Relaxed structures from a DFT study of HfI4 adsorbed on bare Co(0001)

They can include metastable forms and reference structures, such as a clean host or a free molecule. Learned potentials proposed many of the starting structures, and made any amorphous part.

A slab (Co64HfI4, net moment 114.9 μB), relaxed in r2SCAN+rVV10 with the first 32 atoms held:
69
Lattice="9.8533 0 0 -4.9267 8.5332 0 0 0 27" pbc="T T F"
Co 0 1.422 5
Co 2.463 1.422 5
Co 4.927 1.422 5
Co 7.39 1.422 5
Co -1.232 3.555 5
Co 1.232 3.555 5
Co 3.695 3.555 5
Co 6.158 3.555 5
Co -2.463 5.689 5
Co 0 5.689 5
Co 2.463 5.689 5
Co 4.927 5.689 5
Co -3.695 7.822 5
Co -1.232 7.822 5
Co 1.232 7.822 5
Co 3.695 7.822 5
Co 1.232 0.711 7.001
Co 3.695 0.711 7.001
Co 6.158 0.711 7.001
Co 8.622 0.711 7.001
Co 0 2.844 7.001
Co 2.463 2.844 7.001
Co 4.927 2.844 7.001
Co 7.39 2.844 7.001
Co -1.232 4.978 7.001
Co 1.232 4.978 7.001
Co 3.695 4.978 7.001
Co 6.158 4.978 7.001
Co -2.463 7.111 7.001
Co 0 7.111 7.001
Co 2.463 7.111 7.001
Co 4.927 7.111 7.001
Co 2.429 1.397 9.016
Co 1.145 3.605 9.01
Co 3.7 3.598 9.016
Co 7.358 1.448 9.066
Co -0.026 1.451 9.091
Co 4.877 1.451 9.051
Co -1.277 3.571 9.083
Co 6.14 3.58 9.085
Co -2.514 5.718 9.066
Co -0.036 5.72 9.083
Co 2.425 5.697 9.091
Co 4.886 5.71 9.083
Co -3.733 7.846 9.083
Co -1.262 7.825 9.085
Co 1.193 7.837 9.066
Co 3.651 7.848 9.052
Co 2.427 2.866 10.784
Co 6.126 0.73 10.947
Co 3.654 0.743 11.024
Co 8.587 0.719 10.993
Co -0.023 2.876 11.047
Co 4.879 2.863 11.025
Co 7.36 2.85 11.026
Co -1.264 4.996 10.968
Co 1.193 4.981 11.047
Co 6.123 5.003 11.029
Co -2.503 7.129 11.029
Co -0.02 7.134 11.027
Co 2.439 7.137 10.993
Co 4.899 7.127 10.969
Co 1.195 0.746 11.051
Co 3.647 4.992 11.051
Hf 3.004 2.532 12.99
I 5.89 3.333 13.448
I -1.169 8.167 13.448
I 0.244 1.666 13.533
I 2.371 5.353 13.534

A slab (Co64HfI4, net moment 115.3 μB), relaxed in r2SCAN+rVV10 with the first 32 atoms held:
69
Lattice="9.8533 0 0 -4.9267 8.5332 0 0 0 27" pbc="T T F"
Co 0 1.422 5
Co 2.463 1.422 5
Co 4.927 1.422 5
Co 7.39 1.422 5
Co -1.232 3.555 5
Co 1.232 3.555 5
Co 3.695 3.555 5
Co 6.158 3.555 5
Co -2.463 5.689 5
Co 0 5.689 5
Co 2.463 5.689 5
Co 4.927 5.689 5
Co -3.695 7.822 5
Co -1.232 7.822 5
Co 1.232 7.822 5
Co 3.695 7.822 5
Co 1.232 0.711 7.001
Co 3.695 0.711 7.001
Co 6.158 0.711 7.001
Co 8.622 0.711 7.001
Co 0 2.844 7.001
Co 2.463 2.844 7.001
Co 4.927 2.844 7.001
Co 7.39 2.844 7.001
Co -1.232 4.978 7.001
Co 1.232 4.978 7.001
Co 3.695 4.978 7.001
Co 6.158 4.978 7.001
Co -2.463 7.111 7.001
Co 0 7.111 7.001
Co 2.463 7.111 7.001
Co 4.927 7.111 7.001
Co 2.428 5.656 9.009
Co 1.156 7.872 9.021
Co 3.699 7.865 9.016
Co 2.427 1.431 9.064
Co 7.355 1.428 9.053
Co -0.021 1.458 9.086
Co 4.881 1.459 9.084
Co -1.261 3.578 9.065
Co 1.186 3.575 9.085
Co 3.67 3.573 9.085
Co 6.117 3.581 9.066
Co -2.5 5.703 9.053
Co -0.024 5.718 9.093
Co 4.879 5.717 9.095
Co -3.732 7.843 9.085
Co -1.265 7.84 9.081
Co 2.433 7.125 10.787
Co 7.362 2.856 10.948
Co 1.21 0.719 11.037
Co 3.661 0.722 11.014
Co 6.133 0.717 11.035
Co 8.589 0.708 11.018
Co -0.039 2.869 11.03
Co 2.437 2.86 10.968
Co 4.907 2.865 11.028
Co -1.27 4.996 10.992
Co 1.218 5 11.049
Co 6.14 4.995 10.994
Co -2.491 7.129 10.969
Co 3.65 4.998 11.052
Co -0.02 7.12 11.059
Co 4.89 7.112 11.056
Hf 2.451 7.78 12.997
I -0.287 1.333 13.426
I 5.348 1.393 13.505
I 0.297 5.858 13.544
I 4.561 5.821 13.557

A slab (Co64HfI4, net moment 102.3 μB), relaxed in rev-vdW-DF2 with the first 32 atoms held:
69
Lattice="9.8918 0 0 -4.9459 8.5665 0 0 0 27.1053" pbc="T T F"
Co 0 1.428 5.019
Co 2.473 1.428 5.019
Co 4.946 1.428 5.019
Co 7.419 1.428 5.019
Co -1.237 3.569 5.019
Co 1.237 3.569 5.019
Co 3.709 3.569 5.019
Co 6.182 3.569 5.019
Co -2.473 5.711 5.019
Co 0 5.711 5.019
Co 2.473 5.711 5.019
Co 4.946 5.711 5.019
Co -3.709 7.853 5.019
Co -1.237 7.853 5.019
Co 1.237 7.853 5.019
Co 3.709 7.853 5.019
Co 1.237 0.714 7.028
Co 3.709 0.714 7.028
Co 6.182 0.714 7.028
Co 8.656 0.714 7.028
Co 0 2.855 7.028
Co 2.473 2.855 7.028
Co 4.946 2.855 7.028
Co 7.419 2.855 7.028
Co -1.237 4.997 7.028
Co 1.237 4.997 7.028
Co 3.709 4.997 7.028
Co 6.182 4.997 7.028
Co -2.473 7.139 7.028
Co 0 7.139 7.028
Co 2.473 7.139 7.028
Co 4.946 7.139 7.028
Co 2.476 5.659 9.011
Co 1.206 7.87 9.024
Co 3.745 7.872 9.024
Co 0.014 1.433 9.068
Co 2.476 1.411 9.082
Co 4.941 1.433 9.068
Co 7.422 1.412 9.059
Co -1.231 3.568 9.07
Co 1.233 3.563 9.085
Co 3.719 3.564 9.085
Co 6.182 3.567 9.07
Co -2.47 5.703 9.067
Co 0.013 5.713 9.076
Co 4.94 5.713 9.076
Co -3.707 7.849 9.086
Co -1.233 7.849 9.085
Co 2.475 7.128 10.818
Co 1.238 0.71 11.044
Co 3.712 0.713 11.038
Co 6.191 0.704 11.032
Co 8.65 0.707 11.029
Co -0.007 2.856 11.029
Co 2.475 2.855 10.998
Co 4.956 2.854 11.03
Co 7.42 2.863 10.979
Co -1.24 5.001 11.007
Co 1.246 4.994 11.046
Co 3.702 4.995 11.044
Co 6.189 5 11.009
Co -2.471 7.141 10.996
Co 0.007 7.121 11.057
Co 4.941 7.12 11.055
Hf 2.48 7.816 12.994
I -0.297 1.337 13.421
I 5.289 1.351 13.437
I 0.344 5.848 13.518
I 4.602 5.84 13.518

A slab (Co64HfI4, net moment 104.8 μB), relaxed in vdW-DF2 with the first 32 atoms held:
69
Lattice="10.2031 0 0 -5.1016 8.8362 0 0 0 27.9585" pbc="T T F"
Co 0 1.472 5.178
Co 2.55 1.472 5.178
Co 5.102 1.472 5.178
Co 7.652 1.472 5.178
Co -1.276 3.681 5.178
Co 1.276 3.681 5.178
Co 3.826 3.681 5.178
Co 6.377 3.681 5.178
Co -2.55 5.891 5.178
Co 0 5.891 5.178
Co 2.55 5.891 5.178
Co 5.102 5.891 5.178
Co -3.826 8.1 5.178
Co -1.276 8.1 5.178
Co 1.276 8.1 5.178
Co 3.826 8.1 5.178
Co 1.276 0.736 7.249
Co 3.826 0.736 7.249
Co 6.377 0.736 7.249
Co 8.928 0.736 7.249
Co 0 2.945 7.249
Co 2.55 2.945 7.249
Co 5.102 2.945 7.249
Co 7.652 2.945 7.249
Co -1.276 5.155 7.249
Co 1.276 5.155 7.249
Co 3.826 5.155 7.249
Co 6.377 5.155 7.249
Co -2.55 7.363 7.249
Co 0 7.363 7.249
Co 2.55 7.363 7.249
Co 5.102 7.363 7.249
Co 6.383 3.674 9.347
Co 2.569 5.845 9.334
Co 1.255 8.121 9.333
Co 3.857 8.104 9.32
Co 7.654 1.45 9.373
Co 0.011 1.47 9.358
Co 2.553 1.463 9.354
Co 5.118 1.467 9.373
Co -1.274 3.681 9.355
Co 1.281 3.675 9.357
Co 3.838 3.68 9.37
Co -2.54 5.877 9.354
Co 0.014 5.889 9.364
Co 5.092 5.889 9.375
Co -3.815 8.093 9.362
Co -1.268 8.091 9.358
Co 2.549 7.354 11.218
Co 3.825 0.733 11.335
Co 0 2.939 11.324
Co 2.555 2.933 11.338
Co 5.109 2.943 11.336
Co 7.658 2.945 11.335
Co 6.387 5.147 11.331
Co -2.549 7.355 11.325
Co 1.284 0.734 11.384
Co 8.931 0.735 11.358
Co -1.275 5.147 11.379
Co 1.278 5.143 11.368
Co 0.001 7.361 11.375
Co 5.108 7.358 11.376
Co 6.379 0.738 11.462
Co 3.831 5.141 11.458
Hf 2.597 7.35 13.564
I -0.048 5.917 14.041
I -4.974 8.763 14.054
I 6.342 0.98 14.39
I 3.921 4.86 14.378

The free adsorbate (HfI4), relaxed in rev-vdW-DF2:
5
HfI4
Hf 0.001 0 -0.001
I -1.795 -1.312 -1.477
I 2.344 0.051 -1.279
I -0.841 2.499 0.411
I 0.292 -1.238 2.345

The free adsorbate (HfI4), relaxed in vdW-DF2:
5
HfI4
Hf 0.001 -0.001 0
I -1.83 -1.337 -1.511
I 2.39 0.051 -1.307
I -0.859 2.55 0.421
I 0.299 -1.262 2.396
